Relaxed structures from a DFT study of MoCl5 adsorbed on Si-terminated tetragonal MoSi2(112) precovered with 7.3 H per nm²

They can include metastable forms and reference structures, such as a clean host or a free molecule. Learned potentials proposed many of the starting structures, and made any amorphous part.

A slab (Cl5H9Mo25Si60, net moment 1.4 μB), relaxed in rev-vdW-DF2 with the first 48 atoms held:
99
Lattice="12.8556 0 0 -3.222 9.6417 0 0 0 27.5" pbc="T T F"
Si 3.178 3.18 6
Si 9.606 3.18 6
Si -0.039 6.394 6
Si 6.389 6.394 6
Si 3.172 9.608 6
Si 9.6 9.608 6
Si 5.609 2.397 6.673
Si 12.036 2.397 6.673
Si 2.392 5.611 6.673
Si 8.82 5.611 6.673
Si -0.825 8.825 6.673
Si 5.603 8.825 6.673
Mo 1.581 1.583 7.321
Mo 8.009 1.583 7.321
Mo 4.793 4.797 7.321
Mo 11.22 4.797 7.321
Mo 1.576 8.011 7.321
Mo 8.004 8.011 7.321
Si 3.982 0.769 7.968
Si 10.41 0.769 7.968
Si 0.765 3.983 7.968
Si 7.193 3.983 7.968
Si 3.977 7.197 7.968
Si 10.404 7.197 7.968
Si 3.196 3.199 8.641
Si 9.624 3.199 8.641
Si -0.02 6.413 8.641
Si 6.407 6.413 8.641
Si 3.191 9.627 8.641
Si 9.619 9.627 8.641
Mo 5.597 2.385 9.289
Mo 12.024 2.385 9.289
Mo 2.38 5.599 9.289
Mo 8.808 5.599 9.289
Mo -0.836 8.813 9.289
Mo 5.591 8.813 9.289
Si 1.57 1.571 9.937
Si 7.997 1.571 9.937
Si 4.781 4.785 9.937
Si 11.209 4.785 9.937
Si 1.564 7.999 9.937
Si 7.992 7.999 9.937
Si 4 0.787 10.609
Si 10.428 0.787 10.609
Si 0.784 4.001 10.609
Si 7.212 4.001 10.609
Si 3.995 7.215 10.609
Si 10.423 7.215 10.609
Mo 3.192 3.191 11.282
Mo 9.612 3.207 11.269
Mo -0.031 6.402 11.281
Mo 6.398 6.397 11.259
Mo 3.18 9.618 11.278
Mo 9.635 9.604 11.267
Si 5.621 2.404 11.915
Si 12.044 2.393 11.873
Si 2.389 5.612 11.897
Si 8.807 5.611 11.864
Si -0.824 8.831 11.888
Si 5.61 8.831 11.872
Si 8.042 1.585 12.72
Si 4.813 4.78 12.721
Si 11.242 4.772 12.712
Si 1.595 8.005 12.739
Si 1.592 1.563 12.75
Si 8.021 8.017 12.759
Mo 10.448 0.788 13.1
Mo 4.021 0.806 13.212
Mo 0.788 4.003 13.2
Mo 7.24 4.045 13.224
Mo -2.414 7.225 13.218
Mo 4.014 7.228 13.194
Si 0.025 6.346 13.845
Si 6.406 6.401 13.811
Si 3.264 9.542 13.844
Si 3.226 3.153 13.853
Si 9.625 9.601 13.853
Si 9.646 3.061 13.964
Si 9.131 5.432 14.398
Si -0.652 2.286 14.494
Si 2.697 5.415 14.524
Si -0.533 8.614 14.516
Si 5.891 8.692 14.493
Si 5.899 2.105 14.558
H 3.697 0.429 14.901
H 0.636 3.632 14.912
H 3.769 6.849 14.9
H 10.254 6.825 14.935
H 7.017 4.421 14.983
H 12.076 2.256 15.99
H 2.401 5.471 15.986
H -0.676 8.585 16.009
H 5.815 8.661 15.994
Cl 8.976 2.207 16.266
Mo 6.927 3.451 16.505
Cl 8.635 5.45 16.546
Cl 5.165 4.979 16.682
Cl 5.526 1.475 16.876
Cl 7.202 3.398 18.81

A slab (Cl5H9Mo25Si60, net moment 1.2 μB), relaxed in rev-vdW-DF2 with the first 48 atoms held:
99
Lattice="12.8556 0 0 -3.222 9.6417 0 0 0 27.5" pbc="T T F"
Si 3.178 3.18 6
Si 9.606 3.18 6
Si -0.039 6.394 6
Si 6.389 6.394 6
Si 3.172 9.608 6
Si 9.6 9.608 6
Si 5.609 2.397 6.673
Si 12.036 2.397 6.673
Si 2.392 5.611 6.673
Si 8.82 5.611 6.673
Si -0.825 8.825 6.673
Si 5.603 8.825 6.673
Mo 1.581 1.583 7.321
Mo 8.009 1.583 7.321
Mo 4.793 4.797 7.321
Mo 11.22 4.797 7.321
Mo 1.576 8.011 7.321
Mo 8.004 8.011 7.321
Si 3.982 0.769 7.968
Si 10.41 0.769 7.968
Si 0.765 3.983 7.968
Si 7.193 3.983 7.968
Si 3.977 7.197 7.968
Si 10.404 7.197 7.968
Si 3.196 3.199 8.641
Si 9.624 3.199 8.641
Si -0.02 6.413 8.641
Si 6.407 6.413 8.641
Si 3.191 9.627 8.641
Si 9.619 9.627 8.641
Mo 5.597 2.385 9.289
Mo 12.024 2.385 9.289
Mo 2.38 5.599 9.289
Mo 8.808 5.599 9.289
Mo -0.836 8.813 9.289
Mo 5.591 8.813 9.289
Si 1.57 1.571 9.937
Si 7.997 1.571 9.937
Si 4.781 4.785 9.937
Si 11.209 4.785 9.937
Si 1.564 7.999 9.937
Si 7.992 7.999 9.937
Si 4 0.787 10.609
Si 10.428 0.787 10.609
Si 0.784 4.001 10.609
Si 7.212 4.001 10.609
Si 3.995 7.215 10.609
Si 10.423 7.215 10.609
Mo 3.173 3.209 11.27
Mo 9.609 3.2 11.309
Mo -0.027 6.386 11.265
Mo 3.18 9.6 11.279
Mo 9.63 9.613 11.279
Mo 6.42 6.41 11.354
Si -0.826 8.855 11.842
Si 5.596 2.377 11.874
Si 12.042 2.382 11.903
Si 2.383 5.607 11.886
Si 8.825 5.64 11.942
Si 5.628 8.8 11.884
Si 7.979 1.534 12.626
Si -1.577 4.804 12.639
Si 4.75 4.77 12.614
Si 8.077 8.058 12.624
Si 1.602 1.558 12.732
Si 1.583 7.978 12.66
Mo 4.003 0.812 13.116
Mo 10.425 0.794 13.146
Mo 0.803 3.999 13.222
Mo 7.218 3.983 13.194
Mo -2.351 7.247 13.23
Mo 4.011 7.234 13.239
Si 0.042 6.306 13.81
Si 9.696 3.1 13.875
Si 6.287 6.407 13.9
Si 9.588 9.533 13.878
Si 3.02 9.554 13.944
Si 3.163 3.075 13.994
Si 5.586 2.57 14.448
Si -0.272 8.585 14.387
H 7.997 3.069 14.539
Si 2.677 5.427 14.521
Si 9.352 5.38 14.489
Si 5.374 9.305 14.456
Si -0.474 2.119 14.554
H 6.627 4.93 14.639
H 7.318 7.147 14.741
H 0.483 3.673 14.925
H 10.26 6.902 14.949
H 3.547 7.04 14.919
H 8.921 5.379 15.929
H -0.624 2.118 16.046
H 2.546 5.379 16.014
Mo 5.242 0.802 16.146
Cl 3.06 1.996 16.355
Cl 0.455 8.399 16.449
Cl 4.537 9.61 16.557
Cl 6.11 3.046 16.716
Cl 5.258 0.535 18.486

A slab (Cl5H9Mo25Si60, net moment 2.8 μB), relaxed in rev-vdW-DF2 with the first 48 atoms held:
99
Lattice="12.8556 0 0 -3.222 9.6417 0 0 0 27.5" pbc="T T F"
Si 3.178 3.18 6
Si 9.606 3.18 6
Si -0.039 6.394 6
Si 6.389 6.394 6
Si 3.172 9.608 6
Si 9.6 9.608 6
Si 5.609 2.397 6.673
Si 12.036 2.397 6.673
Si 2.392 5.611 6.673
Si 8.82 5.611 6.673
Si -0.825 8.825 6.673
Si 5.603 8.825 6.673
Mo 1.581 1.583 7.321
Mo 8.009 1.583 7.321
Mo 4.793 4.797 7.321
Mo 11.22 4.797 7.321
Mo 1.576 8.011 7.321
Mo 8.004 8.011 7.321
Si 3.982 0.769 7.968
Si 10.41 0.769 7.968
Si 0.765 3.983 7.968
Si 7.193 3.983 7.968
Si 3.977 7.197 7.968
Si 10.404 7.197 7.968
Si 3.196 3.199 8.641
Si 9.624 3.199 8.641
Si -0.02 6.413 8.641
Si 6.407 6.413 8.641
Si 3.191 9.627 8.641
Si 9.619 9.627 8.641
Mo 5.597 2.385 9.289
Mo 12.024 2.385 9.289
Mo 2.38 5.599 9.289
Mo 8.808 5.599 9.289
Mo -0.836 8.813 9.289
Mo 5.591 8.813 9.289
Si 1.57 1.571 9.937
Si 7.997 1.571 9.937
Si 4.781 4.785 9.937
Si 11.209 4.785 9.937
Si 1.564 7.999 9.937
Si 7.992 7.999 9.937
Si 4 0.787 10.609
Si 10.428 0.787 10.609
Si 0.784 4.001 10.609
Si 7.212 4.001 10.609
Si 3.995 7.215 10.609
Si 10.423 7.215 10.609
Mo 3.176 3.21 11.272
Mo 9.618 3.19 11.28
Mo -0.032 6.395 11.275
Mo 6.395 6.399 11.261
Mo 3.201 9.612 11.268
Mo 9.617 9.615 11.269
Si 5.628 2.395 11.853
Si 12.022 2.398 11.893
Si 2.377 5.619 11.881
Si 8.768 5.629 11.893
Si -0.822 8.835 11.872
Si 5.637 8.774 11.918
Si 4.79 4.792 12.637
Si 1.599 1.569 12.736
Si 8.021 1.599 12.689
Si 11.242 4.765 12.705
Si 1.576 8.015 12.709
Si 8.035 8.013 12.658
Mo 4.021 0.807 13.123
Mo 10.455 0.782 13.175
Mo 0.791 4.011 13.214
Mo 7.208 4.017 13.227
Mo -2.391 7.231 13.204
Mo 3.998 7.226 13.197
Si 6.348 0.003 13.829
Si 3.187 3.166 13.847
Si 0.016 6.374 13.841
Si 9.646 9.553 13.833
Si 9.592 3.018 14.037
Si 6.195 6.234 14.116
Si 5.567 2.505 14.421
Si 9.227 5.347 14.368
H 7.313 7.298 14.397
Si -0.539 2.179 14.51
Si 2.604 5.5 14.509
Si -0.494 8.688 14.49
Si 5.383 9.145 14.499
H 10.325 0.171 14.828
H 0.448 3.71 14.916
H 10.321 6.911 14.905
H 3.542 7.092 14.886
H -0.667 2.129 16.004
H 2.474 5.46 16.001
H -0.6 8.671 15.994
H 5.385 8.968 15.985
Cl 8.937 2.317 16.391
Cl 5.638 5.838 16.417
Mo 7.164 3.935 16.482
Cl 5.363 2.243 16.631
Cl 9.001 5.592 16.555
Cl 7.176 3.976 18.805

A slab (Cl5H9Mo25Si60, net moment 2.5 μB), relaxed in rev-vdW-DF2 with the first 48 atoms held:
99
Lattice="12.8556 0 0 -3.222 9.6417 0 0 0 27.5" pbc="T T F"
Si 3.178 3.18 6
Si 9.606 3.18 6
Si -0.039 6.394 6
Si 6.389 6.394 6
Si 3.172 9.608 6
Si 9.6 9.608 6
Si 5.609 2.397 6.673
Si 12.036 2.397 6.673
Si 2.392 5.611 6.673
Si 8.82 5.611 6.673
Si -0.825 8.825 6.673
Si 5.603 8.825 6.673
Mo 1.581 1.583 7.321
Mo 8.009 1.583 7.321
Mo 4.793 4.797 7.321
Mo 11.22 4.797 7.321
Mo 1.576 8.011 7.321
Mo 8.004 8.011 7.321
Si 3.982 0.769 7.968
Si 10.41 0.769 7.968
Si 0.765 3.983 7.968
Si 7.193 3.983 7.968
Si 3.977 7.197 7.968
Si 10.404 7.197 7.968
Si 3.196 3.199 8.641
Si 9.624 3.199 8.641
Si -0.02 6.413 8.641
Si 6.407 6.413 8.641
Si 3.191 9.627 8.641
Si 9.619 9.627 8.641
Mo 5.597 2.385 9.289
Mo 12.024 2.385 9.289
Mo 2.38 5.599 9.289
Mo 8.808 5.599 9.289
Mo -0.836 8.813 9.289
Mo 5.591 8.813 9.289
Si 1.57 1.571 9.937
Si 7.997 1.571 9.937
Si 4.781 4.785 9.937
Si 11.209 4.785 9.937
Si 1.564 7.999 9.937
Si 7.992 7.999 9.937
Si 4 0.787 10.609
Si 10.428 0.787 10.609
Si 0.784 4.001 10.609
Si 7.212 4.001 10.609
Si 3.995 7.215 10.609
Si 10.423 7.215 10.609
Mo 3.191 3.191 11.278
Mo 9.619 3.185 11.27
Mo -0.029 6.402 11.274
Mo 6.398 6.404 11.268
Mo 3.183 9.616 11.277
Mo 9.62 9.612 11.273
Si 5.616 2.41 11.867
Si 12.027 2.397 11.885
Si 2.389 5.614 11.893
Si 8.808 5.605 11.854
Si -0.821 8.832 11.879
Si 5.61 8.822 11.889
Si 1.597 1.572 12.736
Si 8.053 1.591 12.717
Si 4.816 4.79 12.73
Si 11.232 4.752 12.739
Si 1.597 8.011 12.725
Si 8.017 7.986 12.751
Mo 4.022 0.808 13.204
Mo 10.46 0.786 13.181
Mo 0.793 4.009 13.198
Mo 7.229 4.025 13.22
Mo -2.41 7.224 13.2
Mo 4.001 7.231 13.189
Si 3.224 3.148 13.845
Si 0.019 6.346 13.831
Si -3.197 9.571 13.844
Si 3.251 9.572 13.845
Si 6.402 6.352 13.881
Si 9.604 3.047 14.065
Si 5.919 2.214 14.431
Si 9.127 5.427 14.36
Si -0.552 2.217 14.495
Si 2.698 5.41 14.514
Si -0.513 8.618 14.496
Si 5.881 8.648 14.507
H 10.315 0.349 14.879
H 3.76 0.441 14.903
H 0.617 3.643 14.909
H 10.437 6.844 14.899
H 3.701 6.91 14.894
H -0.688 2.187 15.989
H 2.455 5.433 15.989
H -0.672 8.594 15.988
H 5.7 8.661 15.994
Cl 9.032 2.431 16.321
Mo 7.095 3.94 16.528
Cl 8.817 5.724 16.531
Cl 5.524 2.043 16.629
Cl 5.386 5.527 16.649
Cl 7.379 3.759 18.815

A slab (Cl5H9Mo25Si60, net moment 1.4 μB), relaxed in rev-vdW-DF2 with the first 48 atoms held:
99
Lattice="12.8556 0 0 -3.222 9.6417 0 0 0 27.5" pbc="T T F"
Si 3.178 3.18 6
Si 9.606 3.18 6
Si -0.039 6.394 6
Si 6.389 6.394 6
Si 3.172 9.608 6
Si 9.6 9.608 6
Si 5.609 2.397 6.673
Si 12.036 2.397 6.673
Si 2.392 5.611 6.673
Si 8.82 5.611 6.673
Si -0.825 8.825 6.673
Si 5.603 8.825 6.673
Mo 1.581 1.583 7.321
Mo 8.009 1.583 7.321
Mo 4.793 4.797 7.321
Mo 11.22 4.797 7.321
Mo 1.576 8.011 7.321
Mo 8.004 8.011 7.321
Si 3.982 0.769 7.968
Si 10.41 0.769 7.968
Si 0.765 3.983 7.968
Si 7.193 3.983 7.968
Si 3.977 7.197 7.968
Si 10.404 7.197 7.968
Si 3.196 3.199 8.641
Si 9.624 3.199 8.641
Si -0.02 6.413 8.641
Si 6.407 6.413 8.641
Si 3.191 9.627 8.641
Si 9.619 9.627 8.641
Mo 5.597 2.385 9.289
Mo 12.024 2.385 9.289
Mo 2.38 5.599 9.289
Mo 8.808 5.599 9.289
Mo -0.836 8.813 9.289
Mo 5.591 8.813 9.289
Si 1.57 1.571 9.937
Si 7.997 1.571 9.937
Si 4.781 4.785 9.937
Si 11.209 4.785 9.937
Si 1.564 7.999 9.937
Si 7.992 7.999 9.937
Si 4 0.787 10.609
Si 10.428 0.787 10.609
Si 0.784 4.001 10.609
Si 7.212 4.001 10.609
Si 3.995 7.215 10.609
Si 10.423 7.215 10.609
Mo 3.183 3.21 11.268
Mo 9.636 3.181 11.264
Mo -0.006 6.396 11.263
Mo 6.394 6.423 11.265
Mo 3.204 9.61 11.267
Mo 9.607 9.635 11.262
Si 5.621 2.398 11.868
Si 12.033 2.404 11.889
Si 2.392 5.619 11.885
Si 8.831 5.612 11.869
Si -0.814 8.828 11.865
Si 5.602 8.834 11.891
Si 1.594 1.569 12.749
Si 4.808 4.788 12.74
Si 8.019 7.996 12.737
Si 8.015 1.584 12.774
Si 11.22 4.793 12.758
Si 1.582 8.014 12.763
Mo 4.01 0.793 13.122
Mo 7.221 4.008 13.123
Mo 10.438 7.218 13.119
Mo 10.454 0.8 13.21
Mo 0.8 4.019 13.203
Mo 4.012 7.23 13.214
Si 3.23 3.135 13.849
Si 6.447 6.339 13.848
Si -0.029 6.386 13.839
Si 9.659 9.534 13.844
Si 9.616 3.17 13.854
Si 3.183 9.615 13.853
Si -0.527 2.207 14.492
Si 5.725 2.352 14.477
Si 2.612 5.474 14.5
Si 8.982 5.529 14.471
Si -0.65 8.735 14.478
Si 5.866 8.662 14.509
H 10.194 0.472 14.92
H 0.449 3.751 14.904
H 3.748 6.917 14.922
H -0.579 2.114 15.981
H 5.626 2.4 15.977
H 2.474 5.442 15.993
H 8.899 5.609 15.969
H 5.76 8.602 16.001
H -0.714 8.758 15.984
Cl 8.27 1.757 16.998
Cl 11.189 4.33 17.457
Cl 11.188 1.144 18.192
Mo 9.663 2.919 18.358
Cl 8.092 4.648 18.407
Cl 9.551 2.672 20.578

A slab (H9Mo24Si60), relaxed in rev-vdW-DF2 with the first 48 atoms held:
93
Lattice="12.8556 0 0 -3.222 9.6417 0 0 0 27.5" pbc="T T F"
Si 3.178 3.18 6
Si 9.606 3.18 6
Si -0.039 6.394 6
Si 6.389 6.394 6
Si 3.172 9.608 6
Si 9.6 9.608 6
Si 5.609 2.397 6.673
Si 12.036 2.397 6.673
Si 2.392 5.611 6.673
Si 8.82 5.611 6.673
Si -0.825 8.825 6.673
Si 5.603 8.825 6.673
Mo 1.581 1.583 7.321
Mo 8.009 1.583 7.321
Mo 4.793 4.797 7.321
Mo 11.22 4.797 7.321
Mo 1.576 8.011 7.321
Mo 8.004 8.011 7.321
Si 3.982 0.769 7.968
Si 10.41 0.769 7.968
Si 0.765 3.983 7.968
Si 7.193 3.983 7.968
Si 3.977 7.197 7.968
Si 10.404 7.197 7.968
Si 3.196 3.199 8.641
Si 9.624 3.199 8.641
Si -0.02 6.413 8.641
Si 6.407 6.413 8.641
Si 3.191 9.627 8.641
Si 9.619 9.627 8.641
Mo 5.597 2.385 9.289
Mo 12.024 2.385 9.289
Mo 2.38 5.599 9.289
Mo 8.808 5.599 9.289
Mo -0.836 8.813 9.289
Mo 5.591 8.813 9.289
Si 1.57 1.571 9.937
Si 7.997 1.571 9.937
Si 4.781 4.785 9.937
Si 11.209 4.785 9.937
Si 1.564 7.999 9.937
Si 7.992 7.999 9.937
Si 4 0.787 10.609
Si 10.428 0.787 10.609
Si 0.784 4.001 10.609
Si 7.212 4.001 10.609
Si 3.995 7.215 10.609
Si 10.423 7.215 10.609
Mo 3.189 3.185 11.292
Mo 9.62 3.182 11.3
Mo -0.031 6.401 11.296
Mo 6.391 6.408 11.279
Mo 3.179 9.608 11.295
Mo 9.616 9.614 11.293
Si 8.793 5.648 11.8
Si 5.596 2.41 11.852
Si 12.042 2.389 11.879
Si 2.395 5.61 11.88
Si -0.821 8.827 11.879
Si 5.603 8.818 11.878
Si 1.613 1.58 12.727
Si 8.037 1.555 12.698
Si -1.583 4.765 12.693
Si 4.812 4.794 12.732
Si 1.593 7.998 12.735
Si 8.015 8.003 12.727
Mo 4.022 0.799 13.232
Mo 10.447 0.787 13.216
Mo 0.799 4.011 13.209
Mo 7.236 4.034 13.183
Mo 4.004 7.22 13.207
Mo 10.433 7.234 13.216
Si 9.678 3.055 13.896
Si 3.228 3.155 13.863
Si 0.017 6.354 13.862
Si 6.432 6.38 13.857
Si 3.235 9.535 13.881
Si -3.194 9.579 13.853
Si 9.201 5.32 14.158
Si 5.988 2.226 14.303
Si -0.486 2.202 14.507
Si 2.673 5.429 14.505
Si -0.512 8.627 14.515
Si 5.87 8.656 14.506
H 10.387 0.329 14.913
H 3.817 0.462 14.949
H 0.641 3.661 14.926
H 3.86 6.838 14.918
H 9.974 6.623 14.958
H -0.665 2.184 15.998
H 2.504 5.425 15.998
H -0.687 8.607 16.008
H 5.703 8.644 15.998
